Relaxed point defects in Sn4ZrInGaO13 (C2/m)

Each is one defect in a periodic cell, named by the atoms that it adds and removes. Nearby atoms may have rearranged, and its site needn't be the most stable one. Unless it was free, the lattice is the bulk crystal's, which may come from another functional.

One O vacancy (Ga6In6O77Sn24Zr6, charge +2), loosely relaxed in r2SCAN:
119
Lattice="0 9.6237 0 -12.798 4.8119 0.1329 3.6899 4.8119 12.2977" pbc="T T T"
Sn -12.776 4.812 0.139
O -8.871 9.621 0.53
O -8.851 6.42 0.553
O -8.852 12.821 0.554
O -1.88 3.207 0.905
O -1.88 6.42 0.907
O -1.878 9.626 0.93
O -12.148 9.623 1.146
O -12.138 6.444 1.249
O -12.137 12.804 1.249
Ga -8.55 4.808 1.447
Ga -8.582 8.026 1.421
Ga -8.582 11.214 1.422
Sn -3.026 4.814 1.497
Sn -3.032 8.025 1.506
Sn -3.032 11.227 1.506
O -4.277 3.202 1.989
O -6.772 4.811 2.005
O -4.277 6.425 1.99
O -4.292 9.625 2.023
O -6.858 8.038 2.115
O -6.858 11.209 2.114
O -9.815 14.435 2.841
O -9.794 8.098 2.903
O -9.794 11.146 2.904
In -11.423 9.623 3.033
Sn -5.947 6.396 3.133
Sn -5.946 12.85 3.133
In -11.378 6.424 3.216
Sn -5.986 9.625 3.168
In -11.377 12.823 3.216
O -2.203 4.812 3.367
O -2.222 8.006 3.38
O -2.22 11.244 3.379
O 0.329 3.259 3.737
O 0.324 6.365 3.73
O 0.257 9.623 3.659
O -5.27 4.812 4.241
O -7.712 6.307 4.162
O -7.709 12.941 4.161
O -5.41 8.022 4.294
O -7.905 9.625 4.276
O -5.409 11.226 4.295
Zr -1.552 3.213 4.577
Zr -1.553 6.413 4.576
Zr -1.559 9.624 4.557
Sn -8.78 7.87 4.763
Sn -8.779 11.383 4.763
Sn -9.011 14.432 4.847
O -10.192 6.458 5.086
O -10.196 12.787 5.088
O -3.381 6.424 5.664
O -3.392 9.624 5.653
O -3.38 12.824 5.664
O -0.993 4.814 5.782
O -0.959 8.023 5.755
O -0.96 11.225 5.755
Sn -4.563 8.021 6.236
Sn -4.562 11.227 6.237
Sn -4.563 14.436 6.221
O -8.204 8.029 6.65
O -5.77 6.417 6.736
O -5.772 9.624 6.739
O -8.204 11.218 6.651
O -5.77 12.831 6.736
O -8.178 14.436 6.673
O 1.096 6.4 7.329
O 1.106 9.626 7.327
O 1.096 12.851 7.329
Sn -0.177 4.813 7.639
Sn -0.147 8.019 7.611
Sn -0.147 11.231 7.611
Zr -7.563 9.623 7.907
Zr -7.57 12.837 7.904
Zr -7.57 16.035 7.905
O -1.361 6.426 8.223
O -3.804 8.024 8.178
O -1.351 9.625 8.217
O -3.804 11.225 8.178
O -1.362 12.824 8.222
O -3.8 14.437 8.169
O -9.361 9.625 8.772
O -9.352 12.825 8.802
O -9.353 16.05 8.801
O -6.853 8.022 9.029
O -6.852 11.225 9.028
O -6.855 14.436 9.027
In 2.221 6.41 9.208
In 2.222 9.625 9.191
In 2.221 12.841 9.209
Sn -3.104 6.418 9.271
Sn -3.092 9.625 9.274
Sn -3.104 12.832 9.27
O 0.681 4.814 9.623
O 0.689 8.015 9.613
O 0.689 11.236 9.613
O -2.303 8.02 10.389
O -2.303 11.231 10.389
O -4.794 12.832 10.45
O -2.305 14.437 10.384
O -4.788 9.623 10.455
O -4.794 16.038 10.45
Sn -6.035 8.021 10.914
Sn -6.034 11.225 10.914
Sn -6.045 14.435 10.901
Ga -0.549 8.023 11.014
Ga -0.55 11.234 11.014
Ga -0.557 14.44 11.021
O 3.016 9.625 11.136
O 3.043 6.389 11.159
O 3.042 12.86 11.16
O -7.194 9.623 11.506
O -7.205 12.827 11.477
O -7.205 16.042 11.478
O -0.293 6.418 11.935
O -0.285 9.628 11.927
O -0.293 12.838 11.935
Sn -9.123 12.819 12.353
Sn -9.123 16.053 12.354

One O vacancy (Ga6In6O77Sn24Zr6, charge +1, atomic moments summing to 0.7 μB), loosely relaxed in r2SCAN:
119
Lattice="0 9.6237 0 -12.798 4.8119 0.1329 3.6899 4.8119 12.2977" pbc="T T T"
Sn -12.791 4.813 0.137
O -8.828 6.415 0.521
O -8.833 9.622 0.507
O -8.828 12.827 0.52
O -1.897 3.21 0.914
O -1.897 6.417 0.914
O -1.895 9.626 0.93
O -12.151 6.434 1.248
O -12.163 9.624 1.188
O -12.151 12.813 1.248
Ga -8.556 4.808 1.428
Ga -8.556 8.022 1.406
Ga -8.555 11.221 1.406
Sn -3.049 4.814 1.516
Sn -3.048 8.02 1.518
Sn -3.049 11.232 1.518
O -4.295 3.208 2.01
O -6.8 4.811 2.042
O -4.295 6.419 2.01
O -4.292 9.625 2.021
O -6.821 8.023 2.07
O -6.821 11.222 2.07
O -9.81 8.062 2.826
O -9.81 11.184 2.826
O -9.811 14.435 2.817
In -11.372 9.623 3.078
In -11.368 6.419 3.206
Sn -5.987 6.408 3.159
Sn -5.99 9.623 3.165
In -11.368 12.827 3.206
Sn -5.987 12.839 3.159
O -2.216 4.813 3.381
O -2.225 8.005 3.386
O -2.225 11.243 3.386
O 0.243 9.623 3.631
O 0.312 3.25 3.71
O 0.313 6.373 3.71
O -7.759 6.394 4.19
O -7.812 9.624 4.208
O -7.758 12.853 4.19
O -5.315 4.812 4.264
O -5.36 8.019 4.281
O -5.359 11.228 4.28
Zr -1.539 3.213 4.571
Zr -1.539 6.412 4.571
Zr -1.55 9.624 4.554
Sn -8.91 7.972 4.799
Sn -8.909 11.276 4.798
Sn -8.984 14.435 4.824
O -10.22 6.427 5.08
O -10.22 12.82 5.079
O -3.367 6.418 5.669
O -3.377 9.624 5.661
O -3.368 12.83 5.669
O -0.976 4.812 5.785
O -0.952 8.024 5.76
O -0.952 11.224 5.76
Sn -4.557 8.019 6.224
Sn -4.557 11.228 6.224
Sn -4.556 14.436 6.22
O -5.753 6.416 6.746
O -8.173 8.027 6.67
O -5.753 9.624 6.747
O -8.173 11.22 6.67
O -5.753 12.831 6.747
O -8.166 14.436 6.668
O 1.104 6.403 7.339
O 1.11 9.625 7.34
O 1.103 12.847 7.338
Sn -0.164 4.814 7.64
Sn -0.14 8.02 7.615
Sn -0.14 11.23 7.615
Zr -7.56 9.624 7.896
Zr -7.568 12.834 7.89
Zr -7.568 16.037 7.89
O -1.353 6.425 8.229
O -3.79 8.023 8.168
O -1.346 9.625 8.224
O -3.79 11.227 8.168
O -1.353 12.826 8.229
O -3.787 14.437 8.167
O -9.356 9.626 8.786
O -9.35 12.829 8.804
O -9.35 16.046 8.804
O -6.849 8.018 9.036
O -6.849 11.229 9.036
O -6.851 14.436 9.03
In 2.232 6.413 9.214
In 2.232 9.626 9.202
In 2.233 12.838 9.214
Sn -3.103 6.419 9.269
Sn -3.096 9.625 9.268
Sn -3.103 12.831 9.269
O 0.686 4.813 9.629
O 0.692 8.017 9.619
O 0.691 11.235 9.619
O -2.302 8.022 10.386
O -4.795 9.624 10.435
O -2.302 11.229 10.386
O -4.795 12.832 10.438
O -2.301 14.437 10.382
O -4.795 16.039 10.439
Sn -6.04 8.02 10.91
Sn -6.04 11.226 10.91
Sn -6.046 14.435 10.901
Ga -0.551 8.024 11.017
Ga -0.551 11.233 11.016
Ga -0.555 14.439 11.024
O 3.033 6.4 11.168
O 3.018 9.624 11.152
O 3.033 12.849 11.169
O -7.201 9.623 11.506
O -7.207 12.83 11.49
O -7.207 16.04 11.49
O -0.3 6.42 11.937
O -0.295 9.628 11.931
O -0.299 12.835 11.937
Sn 3.675 8.013 12.247
Sn 3.674 11.235 12.247

One Ga vacancy (Ga5In6O78Sn24Zr6, charge -3), loosely relaxed in r2SCAN:
119
Lattice="0 9.6237 0 -12.798 4.8119 0.1329 3.6899 4.8119 12.2977" pbc="T T T"
Sn -0.009 3.212 0
Sn -0.009 6.413 0
O -8.866 6.504 0.432
O -8.872 12.748 0.433
O -8.85 9.626 0.484
O -1.913 3.217 0.928
O -1.913 6.41 0.927
O -1.912 9.625 0.926
O -12.179 6.425 1.251
O -12.166 9.624 1.261
O -12.181 12.824 1.251
Ga -8.578 7.981 1.373
Ga -8.578 11.272 1.373
Sn -3.091 4.813 1.542
Sn -3.059 8.023 1.535
Sn -3.059 11.228 1.535
O -4.276 3.184 2.023
O -6.638 4.814 2.04
O -4.275 6.443 2.023
O -4.304 9.626 2.013
O -6.825 8.045 2.056
O -6.824 11.207 2.055
O -9.78 8.051 2.834
O -9.78 11.198 2.834
O -9.895 14.436 2.937
Sn -6.063 6.377 3.121
Sn -6.064 12.875 3.12
In -11.268 6.39 3.184
In -11.309 9.625 3.207
Sn -6.033 9.626 3.167
In -11.268 12.859 3.183
O -2.219 4.813 3.397
O -2.234 8.019 3.404
O -2.234 11.231 3.404
O 0.271 3.188 3.617
O 0.27 6.437 3.616
O 0.208 9.624 3.606
O -5.318 8.005 4.239
O -5.318 11.246 4.239
O -5.285 4.814 4.305
O -7.73 6.438 4.299
O -7.737 9.625 4.279
O -7.73 12.812 4.299
Zr -1.505 3.205 4.541
Zr -1.505 6.421 4.541
Zr -1.513 9.625 4.549
Sn -8.957 8.023 4.844
Sn -8.958 11.227 4.845
Sn -8.987 14.436 4.756
O -10.22 9.624 5.11
O -10.218 6.457 5.151
O -10.219 12.792 5.151
O -3.327 6.427 5.675
O -3.365 9.626 5.652
O -3.326 12.824 5.675
O -0.917 4.813 5.764
O -0.933 8.02 5.778
O -0.933 11.23 5.778
Sn -4.539 4.813 6.187
Sn -4.556 8.018 6.175
Sn -4.556 11.233 6.175
O -8.145 8.056 6.711
O -8.144 11.194 6.711
O -8.169 14.436 6.659
O -5.716 6.422 6.772
O -5.725 9.625 6.767
O -5.716 12.829 6.772
O 1.112 6.417 7.374
O 1.106 9.626 7.373
O 1.112 12.834 7.374
Sn -0.136 4.814 7.629
Sn -0.141 8.021 7.634
Sn -0.141 11.23 7.634
Zr -7.561 12.832 7.855
Zr -7.562 16.04 7.854
Zr -7.511 9.625 7.963
O -3.742 8.022 8.116
O -3.742 11.23 8.116
O -3.733 14.438 8.111
O -1.339 6.414 8.239
O -1.346 9.625 8.243
O -1.339 12.837 8.238
O -9.345 9.626 8.822
O -9.359 12.836 8.798
O -9.359 16.04 8.797
O -6.867 14.437 9.008
O -6.848 7.983 9.058
O -6.847 11.266 9.059
Sn -3.122 6.418 9.241
In 2.254 6.419 9.233
In 2.248 9.626 9.231
Sn -3.122 12.834 9.241
In 2.254 12.834 9.232
Sn -3.13 9.626 9.254
O 0.691 4.814 9.636
O 0.685 8.022 9.639
O 0.685 11.23 9.639
O -4.85 9.625 10.313
O -4.824 12.866 10.339
O -4.824 16.009 10.339
O -2.307 8.016 10.364
O -2.308 11.235 10.364
O -2.303 14.438 10.367
Sn -6.066 14.437 10.898
Sn -6.035 8.021 10.973
Ga -0.572 8.023 11.024
Sn -6.034 11.229 10.974
Ga -0.572 11.231 11.024
Ga -0.564 14.44 11.017
O 2.978 6.419 11.201
O 2.977 9.625 11.199
O 2.979 12.831 11.201
O -7.299 9.625 11.38
O -7.286 12.861 11.425
O -7.286 16.012 11.425
O -0.314 6.418 11.932
O -0.312 9.627 11.931
O -0.314 12.837 11.932
Sn -9.093 9.625 12.426

One Ga vacancy (Ga5In6O78Sn24Zr6, charge -2, atomic moments summing to 0.8 μB), loosely relaxed in r2SCAN:
119
Lattice="0 9.6237 0 -12.798 4.8119 0.1329 3.6899 4.8119 12.2977" pbc="T T T"
O -8.886 6.479 0.468
O -8.847 9.625 0.497
O -8.886 12.771 0.468
O -1.907 3.215 0.931
O -1.907 6.413 0.931
O -1.907 9.626 0.929
O -12.171 6.422 1.241
O -12.171 12.826 1.241
O -12.16 9.624 1.255
Ga -8.576 7.985 1.385
Ga -8.574 11.264 1.384
Sn -3.08 4.814 1.536
Sn -3.059 8.023 1.531
Sn -3.059 11.229 1.532
O -4.278 3.192 2.023
O -6.647 4.814 2.037
O -4.278 6.436 2.022
O -4.302 9.625 2.013
O -6.824 8.039 2.058
O -6.823 11.211 2.058
O -9.787 8.042 2.833
O -9.786 11.208 2.833
O -9.87 14.437 2.907
Sn -6.045 6.389 3.128
Sn -6.045 12.862 3.128
In -11.301 6.417 3.169
In -11.322 9.625 3.203
Sn -6.023 9.625 3.166
In -11.3 12.832 3.168
O -2.227 4.814 3.397
O -2.229 8.023 3.4
O -2.228 11.228 3.399
O 0.261 3.198 3.621
O 0.261 6.428 3.621
O 0.241 9.624 3.604
O -5.319 8.008 4.245
O -5.319 11.243 4.245
O -5.3 4.813 4.302
O -7.734 6.435 4.275
O -7.74 9.625 4.263
O -7.734 12.815 4.276
Zr -1.52 3.207 4.547
Zr -1.519 6.42 4.547
Zr -1.513 9.625 4.551
Sn -8.956 8.026 4.835
Sn -8.956 11.224 4.835
Sn -8.938 14.437 4.782
O -10.217 6.424 5.104
O -10.22 9.625 5.1
O -10.217 12.825 5.103
O -3.338 6.424 5.676
O -3.36 9.626 5.65
O -3.337 12.827 5.676
O -0.924 4.813 5.763
O -0.933 8.022 5.771
O -0.932 11.229 5.771
Sn -4.545 4.814 6.197
Sn -4.554 8.02 6.185
Sn -4.554 11.231 6.185
O -8.155 8.042 6.7
O -8.155 11.207 6.7
O -8.161 14.437 6.669
O -5.725 6.423 6.766
O -5.731 9.625 6.759
O -5.725 12.828 6.766
O 1.111 6.42 7.365
O 1.105 9.626 7.366
O 1.111 12.831 7.365
Sn -0.137 4.814 7.626
Sn -0.145 8.022 7.633
Sn -0.145 11.229 7.633
Zr -7.524 9.625 7.945
Zr -7.557 12.83 7.874
Zr -7.557 16.043 7.874
O -3.752 8.022 8.127
O -3.752 11.229 8.127
O -3.751 14.437 8.128
O -1.343 6.414 8.235
O -1.35 9.626 8.24
O -1.342 12.837 8.235
O -9.347 9.626 8.816
O -9.356 12.837 8.8
O -9.356 16.039 8.8
O -6.855 14.437 9.016
O -6.846 7.996 9.057
O -6.846 11.254 9.056
Sn -3.12 6.418 9.248
In 2.25 6.419 9.228
In 2.244 9.626 9.228
Sn -3.119 12.833 9.249
In 2.25 12.833 9.228
Sn -3.128 9.626 9.261
O 0.691 4.814 9.631
O 0.685 8.022 9.635
O 0.686 11.231 9.635
O -4.84 9.625 10.342
O -2.306 8.017 10.368
O -2.305 11.235 10.368
O -4.816 12.852 10.373
O -2.303 14.438 10.37
O -4.817 16.021 10.372
Sn -6.059 14.436 10.906
Sn -6.039 8.026 10.972
Ga -0.567 8.024 11.023
Sn -6.039 11.223 10.971
Ga -0.567 11.232 11.023
Ga -0.561 14.44 11.017
O 2.983 6.42 11.196
O 2.982 9.625 11.194
O 2.982 12.829 11.196
O -7.292 9.625 11.396
O -7.272 12.855 11.436
O -7.272 16.018 11.436
O -0.309 6.418 11.933
O -0.306 9.627 11.932
O -0.308 12.837 11.933
Sn 3.68 8.025 12.289
Sn 3.681 11.223 12.289
Sn -9.103 9.625 12.415

One Zr vacancy (Ga6In6O78Sn24Zr5, charge -4), loosely relaxed in r2SCAN:
119
Lattice="0 9.6237 0 -12.798 4.8119 0.1329 3.6899 4.8119 12.2977" pbc="T T T"
Sn 0.003 9.624 0.064
O -8.802 6.412 0.488
O -8.833 9.619 0.507
O -8.802 12.826 0.487
O -1.94 3.227 0.808
O -1.94 6.397 0.808
O -1.941 9.623 0.836
O -12.085 6.448 1.214
O -12.113 9.622 1.21
O -12.087 12.799 1.213
Ga -8.585 4.807 1.42
Ga -8.588 8.01 1.425
Ga -8.589 11.227 1.425
Sn -3.076 8.02 1.513
Sn -3.076 11.227 1.513
Sn -3.052 4.811 1.57
O -4.401 3.234 1.89
O -4.401 6.388 1.89
O -4.378 9.623 1.922
O -6.839 4.809 2.047
O -6.838 8.02 2.04
O -6.838 11.222 2.04
O -9.819 8.001 2.81
O -9.82 11.242 2.811
O -9.78 14.433 2.818
Sn -6 6.412 3.146
Sn -6 12.83 3.145
In -11.368 9.622 3.198
Sn -5.992 9.621 3.158
In -11.482 6.372 3.292
O -2.396 7.814 3.306
O -2.395 11.433 3.305
In -11.482 12.871 3.292
O -2.281 4.812 3.406
O 0.149 9.622 3.473
O 0.237 3.244 3.582
O 0.237 6.376 3.581
O -7.755 6.417 4.198
O -7.769 9.622 4.18
O -7.755 12.827 4.198
O -5.349 4.81 4.267
O -5.36 8.011 4.262
O -5.359 11.232 4.261
Zr -1.553 3.057 4.555
Zr -1.553 6.565 4.556
Sn -8.976 8.014 4.793
Sn -8.976 11.229 4.793
Sn -8.975 14.434 4.786
O -10.201 6.416 5.105
O -10.208 9.622 5.077
O -10.2 12.828 5.105
O -3.386 6.397 5.718
O -3.386 12.848 5.717
O -0.984 4.811 5.766
O -3.365 9.622 5.789
O -0.896 7.85 5.867
O -0.897 11.395 5.867
Sn -4.491 8.047 6.201
Sn -4.49 11.197 6.201
Sn -4.544 14.434 6.223
O -8.147 14.434 6.649
O -8.169 8.018 6.658
O -8.169 11.226 6.658
O -5.74 6.431 6.762
O -5.788 9.622 6.762
O -5.74 12.812 6.761
O 1.162 6.397 7.397
O 1.165 9.623 7.389
O 1.162 12.849 7.397
Sn -0.133 4.812 7.556
Sn -0.106 8.022 7.61
Sn -0.107 11.224 7.61
Zr -7.554 9.622 7.86
Zr -7.553 12.826 7.852
Zr -7.553 16.042 7.853
O -3.786 8.005 8.214
O -3.786 11.24 8.213
O -3.78 14.434 8.199
O -1.274 9.623 8.35
O -1.278 6.394 8.369
O -1.278 12.853 8.368
O -9.317 9.623 8.817
O -9.32 12.824 8.806
O -9.32 16.047 8.807
O -6.848 8.015 9.031
O -6.849 11.23 9.031
O -6.84 14.434 9.018
In 2.248 6.405 9.242
In 2.257 9.624 9.226
In 2.247 12.841 9.244
Sn -3.071 6.413 9.291
Sn -3.072 9.623 9.265
Sn -3.071 12.832 9.291
O 0.731 4.811 9.647
O 0.737 8.02 9.649
O 0.736 11.227 9.65
O -2.307 8.024 10.433
O -4.793 9.622 10.421
O -2.306 11.222 10.433
O -4.79 12.833 10.436
O -4.79 16.034 10.437
O -2.328 14.435 10.456
Sn -6.041 8.019 10.9
Sn -6.041 11.224 10.9
Sn -6.043 14.433 10.896
Ga -0.529 8.03 11.02
Ga -0.529 11.219 11.022
Ga -0.536 14.437 10.997
O 3.113 9.623 11.137
O 3.087 6.401 11.169
O 3.088 12.846 11.17
O -7.186 9.622 11.509
O -7.192 12.831 11.483
O -7.192 16.036 11.483
O -0.308 6.415 11.912
O -0.287 9.624 11.922
O -0.308 12.835 11.911
Sn 3.681 8.018 12.293
Sn 3.681 11.227 12.293

One Zr vacancy (Ga6In6O78Sn24Zr5, charge -3, atomic moments summing to 0.8 μB), loosely relaxed in r2SCAN:
119
Lattice="0 9.6237 0 -12.798 4.8119 0.1329 3.6899 4.8119 12.2977" pbc="T T T"
Sn -0.011 3.208 0.014
Sn -0.011 6.414 0.013
O -8.823 6.409 0.506
O -8.829 9.619 0.512
O -8.823 12.83 0.507
O -1.939 3.227 0.806
O -1.939 6.395 0.806
O -1.93 9.623 0.839
O -12.112 9.623 1.229
O -12.148 6.393 1.267
O -12.148 12.852 1.267
Ga -8.611 4.808 1.434
Ga -8.575 8.013 1.423
Ga -8.575 11.224 1.423
Sn -3.081 8.016 1.507
Sn -3.081 11.23 1.507
Sn -3.055 4.811 1.565
O -4.394 3.234 1.901
O -4.394 6.388 1.902
O -4.368 9.623 1.926
O -6.831 8.019 2.045
O -6.831 11.223 2.045
O -6.869 4.81 2.065
O -9.807 8.012 2.812
O -9.807 11.232 2.813
O -9.858 14.434 2.823
Sn -6.001 6.412 3.148
Sn -6.001 12.831 3.148
In -11.364 9.623 3.211
Sn -5.984 9.621 3.162
In -11.422 6.431 3.269
O -2.337 7.834 3.28
O -2.337 11.412 3.28
In -11.423 12.814 3.269
O -2.266 4.811 3.398
O 0.24 3.235 3.568
O 0.24 6.387 3.57
O 0.115 9.623 3.661
O -7.772 6.414 4.191
O -7.766 9.622 4.183
O -7.772 12.83 4.191
O -5.353 4.81 4.268
O -5.359 8.008 4.263
O -5.359 11.236 4.263
Zr -1.565 3.059 4.557
Zr -1.565 6.563 4.557
Sn -8.969 8.019 4.802
Sn -8.97 11.225 4.802
Sn -8.96 14.434 4.805
O -10.217 6.405 5.087
O -10.21 9.622 5.08
O -10.217 12.84 5.087
O -0.969 4.811 5.745
O -3.381 6.403 5.716
O -3.381 12.843 5.715
O -0.83 7.883 5.809
O -3.37 9.622 5.784
O -0.83 11.363 5.809
Sn -4.543 4.81 6.222
Sn -4.497 8.05 6.204
Sn -4.497 11.195 6.204
O -8.179 8.013 6.665
O -8.179 11.231 6.665
O -8.147 14.434 6.658
O -5.741 6.43 6.758
O -5.798 9.622 6.759
O -5.742 12.814 6.758
O 1.161 6.397 7.384
O 1.169 9.623 7.385
O 1.161 12.849 7.384
Sn -0.136 4.811 7.547
Sn -0.109 8.021 7.593
Sn -0.109 11.224 7.593
Zr -7.555 9.622 7.865
Zr -7.549 12.826 7.866
Zr -7.548 16.043 7.866
O -3.797 8.007 8.215
O -3.797 11.239 8.214
O -3.786 14.434 8.194
O -1.292 6.4 8.328
O -1.28 9.623 8.322
O -1.291 12.846 8.328
O -9.316 9.623 8.836
O -9.32 12.827 8.808
O -9.319 16.043 8.808
O -6.85 8.017 9.038
O -6.851 11.228 9.038
O -6.849 14.434 9.038
In 2.244 6.41 9.228
In 2.257 9.624 9.234
In 2.244 12.836 9.228
Sn -3.075 6.413 9.282
Sn -3.071 9.623 9.258
Sn -3.075 12.832 9.282
O 0.728 4.811 9.636
O 0.732 8.018 9.638
O 0.731 11.228 9.638
O -2.303 8.022 10.42
O -4.789 9.622 10.431
O -2.303 11.224 10.42
O -4.794 12.835 10.443
O -2.322 14.435 10.436
O -4.794 16.032 10.443
Sn -6.033 8.019 10.902
Sn -6.034 11.224 10.901
Sn -6.05 14.433 10.913
Ga -0.53 8.03 11.014
Ga -0.529 11.219 11.015
Ga -0.537 14.436 10.989
O 3.123 9.623 11.146
O 3.096 6.422 11.162
O 3.096 12.824 11.161
O -7.188 9.622 11.516
O -7.192 12.82 11.521
O -7.191 16.047 11.521
O -0.303 6.414 11.906
O -0.288 9.624 11.92
O -0.303 12.835 11.906
Sn 3.675 4.811 12.286

One Sn vacancy (Ga6In6O78Sn23Zr6, charge -4), loosely relaxed in r2SCAN:
119
Lattice="0 9.6237 0 -12.798 4.8119 0.1329 3.6899 4.8119 12.2977" pbc="T T T"
Sn 0 0.003 -0.001
Sn 0 3.204 -0.001
Sn 0 6.415 -0.001
O -8.822 6.41 0.514
O -8.863 9.613 0.521
O -8.863 12.831 0.52
O -1.903 3.198 0.909
O -1.907 6.417 0.889
O -1.903 9.636 0.909
O -12.142 6.415 1.246
O -12.139 9.621 1.238
O -12.139 12.833 1.239
Ga -8.579 4.804 1.432
Ga -8.579 8.015 1.432
Ga -8.593 11.222 1.42
Sn -3.054 4.813 1.518
Sn -3.053 8.021 1.517
Sn -3.084 11.228 1.536
O -4.319 3.231 1.941
O -4.324 6.417 1.946
O -4.319 9.602 1.941
O -6.826 4.799 2.034
O -6.825 8.028 2.033
O -6.853 11.226 1.995
O -9.83 8.011 2.811
O -9.836 11.226 2.81
O -9.83 14.441 2.811
Sn -6.019 6.414 3.144
In -11.426 6.414 3.242
In -11.39 9.616 3.224
Sn -5.989 9.647 3.2
In -11.39 12.836 3.225
Sn -5.989 12.805 3.201
O -2.221 4.838 3.351
O -2.221 7.994 3.35
O -2.247 11.227 3.373
O 0.211 3.223 3.613
O 0.209 6.414 3.561
O 0.21 9.605 3.615
O -5.265 11.226 4.129
O -5.32 4.835 4.215
O -7.789 6.415 4.187
O -5.32 7.994 4.214
O -7.797 9.611 4.182
O -7.797 12.842 4.183
Zr -1.644 3.203 4.613
Zr -1.559 6.417 4.577
Zr -1.645 9.629 4.614
Sn -8.995 8.016 4.822
Sn -8.972 11.226 4.811
Sn -8.994 14.437 4.822
O -10.252 6.415 5.07
O -10.239 9.631 5.076
O -10.239 12.822 5.076
O -0.821 4.849 5.73
O -3.353 6.414 5.685
O -0.819 7.982 5.73
O -3.219 9.363 5.665
O -3.22 13.091 5.665
O -0.905 11.227 5.761
Sn -4.553 8.038 6.214
Sn -4.555 14.417 6.215
O -5.755 6.416 6.744
O -8.288 7.982 6.698
O -8.203 11.227 6.668
O -8.289 14.473 6.699
O -5.888 9.364 6.762
O -5.889 13.091 6.764
O 1.144 6.416 7.358
O 1.13 9.633 7.352
O 1.131 12.823 7.352
Sn -0.114 4.814 7.606
Sn -0.113 8.018 7.606
Sn -0.136 11.228 7.618
Zr -7.464 9.628 7.814
Zr -7.463 12.825 7.814
Zr -7.549 16.038 7.852
O -1.319 6.416 8.241
O -3.788 7.996 8.214
O -1.311 9.613 8.245
O -1.311 12.843 8.247
O -3.788 14.46 8.214
O -3.843 11.228 8.3
O -9.318 9.607 8.815
O -9.317 12.849 8.815
O -9.317 16.04 8.867
O -6.887 7.993 9.077
O -6.861 11.227 9.055
O -6.887 14.461 9.078
In 2.318 6.416 9.186
Sn -3.119 9.649 9.227
In 2.282 9.618 9.203
Sn -3.119 12.808 9.229
In 2.282 12.839 9.204
Sn -3.089 6.416 9.285
O 0.722 4.82 9.617
O 0.722 8.013 9.617
O 0.728 11.228 9.619
O -2.283 8.031 10.395
O -2.255 11.229 10.433
O -2.283 14.426 10.395
O -4.789 9.6 10.487
O -4.79 12.853 10.488
O -4.785 16.038 10.482
Sn -6.054 8.018 10.91
Sn -6.024 11.226 10.892
Sn -6.055 14.433 10.911
Ga -0.529 8.026 10.996
Ga -0.515 11.232 11.009
Ga -0.529 14.439 10.996
O 3.034 6.416 11.182
O 3.031 9.622 11.19
O 3.031 12.834 11.19
O -7.205 9.633 11.52
O -7.206 12.818 11.519
O -7.201 16.038 11.539
O -0.286 6.42 11.914
O -0.245 9.623 11.908
O -0.245 12.841 11.907

One Sn vacancy (Ga6In6O78Sn23Zr6, charge -3, atomic moments summing to 0.8 μB), loosely relaxed in r2SCAN:
119
Lattice="0 9.6237 0 -12.798 4.8119 0.1329 3.6899 4.8119 12.2977" pbc="T T T"
Sn 0 0.002 -0.001
Sn 0 3.205 -0.001
Sn 0 6.415 -0.001
O -8.818 6.41 0.514
O -8.856 9.614 0.518
O -8.856 12.831 0.518
O -1.9 3.199 0.916
O -1.904 6.417 0.901
O -1.9 9.636 0.916
O -12.142 6.415 1.246
O -12.138 9.621 1.24
O -12.139 12.832 1.24
Ga -8.568 4.803 1.428
Ga -8.568 8.016 1.429
Ga -8.584 11.222 1.418
Sn -3.056 4.813 1.516
Sn -3.055 8.023 1.516
Sn -3.082 11.229 1.529
O -4.313 3.227 1.956
O -6.82 4.798 2.045
O -4.318 6.417 1.959
O -6.82 8.031 2.044
O -4.313 9.607 1.956
O -6.846 11.226 2.008
O -9.822 8.011 2.811
O -9.828 11.226 2.811
O -9.822 14.439 2.811
Sn -6.016 6.415 3.146
In -11.407 6.414 3.231
In -11.376 9.616 3.216
Sn -5.986 9.649 3.203
In -11.377 12.835 3.217
Sn -5.987 12.804 3.202
O -2.226 4.83 3.36
O -2.223 8 3.358
O -2.246 11.228 3.38
O 0.217 3.22 3.615
O 0.22 6.412 3.577
O 0.218 9.608 3.614
O -5.316 4.834 4.226
O -7.781 6.415 4.196
O -5.315 7.996 4.226
O -7.788 9.613 4.194
O -5.275 11.227 4.164
O -7.787 12.84 4.195
Zr -1.612 3.201 4.592
Zr -1.551 6.417 4.561
Zr -1.614 9.63 4.594
Sn -8.988 8.018 4.821
Sn -8.968 11.226 4.812
Sn -8.987 14.436 4.82
O -10.244 6.414 5.071
O -10.236 9.63 5.076
O -10.234 12.824 5.076
O -0.854 4.836 5.735
O -3.348 6.417 5.683
O -0.845 7.991 5.732
O -3.23 9.38 5.674
O -3.239 13.064 5.68
O -0.911 11.228 5.753
Sn -4.553 4.814 6.214
Sn -4.555 8.025 6.214
O -5.76 6.415 6.746
O -8.263 7.99 6.696
O -8.198 11.228 6.675
O -5.87 13.065 6.748
O -8.254 14.459 6.694
O -5.876 9.382 6.753
O 1.136 6.416 7.357
O 1.127 9.631 7.353
O 1.127 12.825 7.352
Sn -0.121 4.813 7.608
Sn -0.121 8.019 7.607
Sn -0.14 11.228 7.616
Zr -7.492 9.628 7.833
Zr -7.498 12.822 7.838
Zr -7.557 16.039 7.867
O -1.327 6.416 8.233
O -3.792 7.998 8.203
O -1.321 9.615 8.233
O -1.321 12.841 8.235
O -3.793 14.459 8.202
O -3.833 11.229 8.265
O -9.325 9.61 8.814
O -9.325 12.846 8.814
O -9.328 16.038 8.852
O -6.862 11.227 9.049
O -6.884 7.999 9.07
O -6.882 14.452 9.068
In 2.299 6.415 9.197
In 2.267 9.619 9.213
Sn -3.122 9.651 9.225
Sn -3.122 12.807 9.226
In 2.269 12.837 9.212
Sn -3.092 6.417 9.282
O 0.714 4.819 9.617
O 0.714 8.014 9.617
O 0.719 11.229 9.618
O -2.288 8.034 10.384
O -2.262 11.229 10.421
O -2.288 14.425 10.384
O -4.795 9.605 10.472
O -4.795 12.848 10.472
O -4.791 16.038 10.469
Sn -6.052 8.019 10.912
Sn -6.026 11.226 10.9
Sn -6.052 14.432 10.913
Ga -0.539 8.028 10.999
Ga -0.524 11.233 11.011
Ga -0.54 14.438 10.999
O 3.033 6.416 11.182
O 3.03 9.622 11.189
O 3.03 12.833 11.189
O -7.207 9.632 11.513
O -7.208 12.819 11.512
O -7.205 16.037 11.527
O -0.29 6.421 11.914
O -0.252 9.624 11.91
O -0.252 12.841 11.91
